Relaxed structures: R-3m Sb2Te2Se(0001) on F-43m GaAs(111)B

4 cells of Sb2Te2Se(0001) on 4 of GaAs(111)B, with [2-1-10] along [10-1]; the film is strained by −4.9% and −4.9% in the plane and +5.4% along its normal. The learned potential PET-MAD placed the film on the substrate, for up to three pairs of terminations. DFT then relaxed up to 6 Å on each side of the interface, with the rest of the substrate held and the rest of the film rigid, and the same atoms of each slab alone.

The interface (28 As, 28 Ga, 24 Sb, 12 Se and 24 Te atoms), relaxed in r2SCAN+rVV10:
116
Lattice="7.9899 0 0 -3.9949 6.9194 0 0 0 67.2" pbc="T T F"
As -0.003 0.291 7.746
Ga 3.992 2.481 7.662
As -1.746 3.308 7.745
As 1.741 3.31 7.743
Ga -2.154 5.673 7.663
Ga 2.153 5.671 7.659
As 0 6.915 7.806
Ga 0.002 0.004 10.228
Ga -1.991 3.454 10.228
Ga 1.993 3.455 10.225
Ga 0.003 6.918 10.302
As 1.993 1.155 11.092
As 6.001 1.155 11.093
As 0.002 4.604 11.092
As 3.996 4.611 11.082
Ga 1.998 1.153 13.529
Ga 5.992 1.153 13.529
Ga 0 4.613 13.529
Ga 3.995 4.613 13.529
As 0 2.307 14.344
As 3.995 2.307 14.344
As -1.998 5.766 14.344
As 1.998 5.766 14.344
Ga 0 2.307 16.791
Ga 3.995 2.307 16.791
Ga -1.998 5.766 16.791
Ga 1.998 5.766 16.791
As 0 0 17.606
As 3.995 0 17.606
As -1.997 3.46 17.606
As 1.997 3.46 17.606
Ga 0 0 20.053
Ga 3.995 0 20.053
Ga -1.997 3.46 20.053
Ga 1.997 3.46 20.053
As 1.998 1.153 20.868
As 5.992 1.153 20.868
As 0 4.613 20.868
As 3.995 4.613 20.868
Ga 1.998 1.153 23.314
Ga 5.992 1.153 23.314
Ga 0 4.613 23.314
Ga 3.995 4.613 23.314
As -0.014 2.297 24.118
As 4.011 2.297 24.12
As 1.998 5.784 24.117
As -1.997 5.766 24.154
Ga -0.128 2.236 26.59
Ga 4.128 2.233 26.596
Ga -2.005 5.775 26.647
Ga 1.997 5.916 26.587
As 2 3.461 26.959
As -1.995 3.481 27.572
As -3.985 6.916 27.584
As -0.013 6.91 27.572
Ga 1.991 3.481 29.285
Te 1.985 1.072 30.444
Te 5.972 1.19 30.371
Te -0.112 4.7 30.394
Te 4.076 4.697 30.434
Sb -0.033 2.338 32.19
Sb 3.973 2.343 32.215
Sb 1.974 5.814 32.185
Sb -2.001 5.789 32.905
Se -0.011 0.026 34.274
Se 3.979 0.044 34.293
Se 5.964 3.482 34.294
Se 1.971 3.495 34.414
Sb 1.988 1.18 36.222
Sb 5.983 1.18 36.222
Sb -0.01 4.64 36.222
Sb 3.985 4.64 36.222
Te -0.01 2.332 38.046
Te 3.985 2.332 38.046
Te -2.007 5.792 38.046
Te 1.988 5.792 38.046
Te -0.01 0.025 41.31
Te 3.985 0.025 41.31
Te -2.007 3.485 41.31
Te 1.988 3.485 41.31
Sb 1.988 1.18 43.134
Sb 5.983 1.18 43.134
Sb -0.009 4.639 43.134
Sb 3.985 4.639 43.134
Se -0.01 2.33 45.023
Se 3.985 2.33 45.023
Se -2.007 5.79 45.023
Se 1.988 5.79 45.023
Sb -0.01 0.027 46.909
Sb 3.985 0.027 46.909
Sb -2.007 3.487 46.909
Sb 1.988 3.487 46.909
Te 1.988 1.179 48.733
Te 5.983 1.179 48.733
Te -0.01 4.638 48.733
Te 3.985 4.638 48.733
Te -0.01 2.331 51.998
Te 3.985 2.331 51.998
Te -2.007 5.791 51.998
Te 1.988 5.791 51.998
Sb -0.01 0.026 53.822
Sb 3.985 0.026 53.822
Sb -2.007 3.486 53.822
Sb 1.988 3.486 53.822
Se 1.989 1.182 55.722
Se 5.984 1.182 55.722
Se -0.008 4.642 55.722
Se 3.987 4.642 55.722
Sb -0.009 2.337 57.621
Sb 3.986 2.337 57.621
Sb -2.006 5.797 57.621
Sb 1.989 5.797 57.621
Te -0.007 0.03 59.437
Te 3.988 0.03 59.437
Te -2.004 3.49 59.437
Te 1.991 3.49 59.437

The strained slab of R-3m Sb2Te2Se(0001) alone (24 Sb, 12 Se and 24 Te atoms), relaxed in r2SCAN+rVV10:
60
Lattice="7.9899 0 0 -3.9949 6.9194 0 0 0 43.2" pbc="T T F"
Te 2.018 1.167 7.22
Te 6.013 1.167 7.22
Te 0.021 4.627 7.22
Te 4.015 4.627 7.22
Sb 0.005 2.329 9.031
Sb 4 2.33 9.031
Sb -1.993 5.789 9.03
Sb 2.004 5.789 9.031
Se 0.018 0.015 10.915
Se 4.013 0.015 10.914
Se -1.98 3.475 10.915
Se 2.015 3.475 10.915
Sb 2.007 1.173 12.799
Sb 6.002 1.173 12.799
Sb 0.01 4.632 12.799
Sb 4.005 4.632 12.799
Te 0.01 2.325 14.623
Te 4.005 2.325 14.623
Te -1.988 5.784 14.623
Te 2.007 5.784 14.623
Te 0.01 0.018 17.887
Te 4.005 0.018 17.887
Te -1.988 3.477 17.887
Te 2.007 3.477 17.887
Sb 2.007 1.172 19.712
Sb 6.002 1.172 19.712
Sb 0.01 4.632 19.712
Sb 4.005 4.632 19.712
Se 0.01 2.323 21.6
Se 4.005 2.323 21.6
Se -1.988 5.783 21.6
Se 2.007 5.783 21.6
Sb 0.01 0.019 23.486
Sb 4.005 0.019 23.486
Sb -1.988 3.479 23.486
Sb 2.007 3.479 23.486
Te 2.007 1.171 25.31
Te 6.002 1.171 25.31
Te 0.01 4.631 25.31
Te 4.005 4.631 25.31
Te 0.01 2.324 28.575
Te 4.005 2.324 28.575
Te -1.988 5.784 28.575
Te 2.007 5.784 28.575
Sb 0.01 0.019 30.399
Sb 4.005 0.019 30.399
Sb -1.988 3.479 30.399
Sb 2.007 3.479 30.399
Se 2.008 1.175 32.299
Se 6.003 1.175 32.299
Se 0.011 4.635 32.299
Se 4.006 4.635 32.299
Sb 0.011 2.33 34.199
Sb 4.006 2.33 34.199
Sb -1.987 5.79 34.199
Sb 2.008 5.79 34.199
Te 0.013 0.023 36.014
Te 4.008 0.023 36.014
Te -1.985 3.483 36.014
Te 2.01 3.483 36.014

The interface (28 As, 28 Ga, 24 Sb, 12 Se and 24 Te atoms), relaxed in r2SCAN+rVV10:
116
Lattice="7.9899 0 0 -3.9949 6.9194 0 0 0 69.12" pbc="T T F"
As -2.003 5.761 7.458
Ga -2.003 3.704 9.017
Ga -3.782 6.794 9.025
Ga -0.223 6.79 9.027
As 5.984 1.148 9.545
Ga 1.994 3.463 9.9
As 1.994 1.129 10.165
As -0.03 4.619 10.165
As 4.017 4.624 10.168
Ga 5.992 1.155 12.262
Ga 1.997 1.166 12.586
Ga 0.011 4.606 12.586
Ga 3.985 4.607 12.59
As 0 2.307 13.321
As 3.995 2.307 13.321
As -1.998 5.766 13.321
As 1.998 5.766 13.321
Ga 0 2.307 15.767
Ga 3.995 2.307 15.767
Ga -1.998 5.766 15.767
Ga 1.998 5.766 15.767
As 0 0 16.582
As 3.995 0 16.582
As -1.997 3.46 16.582
As 1.997 3.46 16.582
Ga 0 0 19.029
Ga 3.995 0 19.029
Ga -1.997 3.46 19.029
Ga 1.997 3.46 19.029
As 1.998 1.153 19.844
As 5.992 1.153 19.844
As 0 4.613 19.844
As 3.995 4.613 19.844
Ga 1.998 1.153 22.291
Ga 5.992 1.153 22.291
Ga 0 4.613 22.291
Ga 3.995 4.613 22.291
As 0 2.307 23.106
As 3.995 2.307 23.106
As -1.998 5.766 23.106
As 1.998 5.766 23.106
Ga -0.006 2.286 25.557
Ga 3.989 2.31 25.568
Ga -2.016 5.777 25.557
Ga 2.012 5.779 25.557
As 7.988 -0.001 26.36
As -1.978 3.474 26.38
As 1.965 3.477 26.38
As -0.002 6.895 26.379
Ga 3.989 0.501 28.767
Ga 2.441 3.2 28.762
Ga 5.551 3.209 28.766
Ga 3.993 6.919 28.797
As 1.932 1.122 29.862
As 6.052 1.116 29.858
As 3.986 4.681 29.86
Te 0.002 2.308 32.841
Te 3.996 2.295 32.837
Te 1.987 5.749 32.841
Te -1.989 5.751 32.825
Sb 1.992 3.453 34.65
Sb 5.983 3.456 34.639
Sb -0.01 6.914 34.64
Sb 3.985 6.914 34.65
Se 5.99 1.144 36.548
Se 1.977 1.145 36.557
Se -0.014 4.611 36.575
Se 3.983 4.62 36.558
Sb -0.017 2.307 38.417
Sb 3.978 2.307 38.417
Sb -2.014 5.766 38.417
Sb 1.981 5.766 38.417
Te 1.981 3.459 40.241
Te 5.976 3.459 40.241
Te -0.017 6.918 40.241
Te 3.978 6.918 40.241
Te 1.981 1.151 43.505
Te 5.976 1.151 43.505
Te -0.016 4.611 43.505
Te 3.978 4.611 43.505
Sb -0.016 2.306 45.329
Sb 3.979 2.306 45.329
Sb -2.014 5.766 45.329
Sb 1.981 5.766 45.329
Se 1.981 3.457 47.218
Se 5.976 3.457 47.218
Se -0.016 6.917 47.218
Se 3.979 6.917 47.218
Sb 1.981 1.153 49.104
Sb 5.976 1.153 49.104
Sb -0.017 4.613 49.104
Sb 3.978 4.613 49.104
Te -0.017 2.305 50.928
Te 3.978 2.305 50.928
Te -2.014 5.765 50.928
Te 1.981 5.765 50.928
Te 1.981 3.458 54.193
Te 5.976 3.458 54.193
Te -0.016 6.918 54.193
Te 3.978 6.918 54.193
Sb 1.981 1.153 56.017
Sb 5.976 1.153 56.017
Sb -0.016 4.613 56.017
Sb 3.979 4.613 56.017
Se -0.015 2.309 57.917
Se 3.98 2.309 57.917
Se -2.013 5.769 57.917
Se 1.982 5.769 57.917
Sb 3.98 0.004 59.816
Sb 7.975 0.004 59.816
Sb 1.982 3.464 59.816
Sb 5.977 3.464 59.816
Te 1.984 1.157 61.632
Te 5.979 1.157 61.632
Te -0.013 4.617 61.632
Te 3.981 4.617 61.632
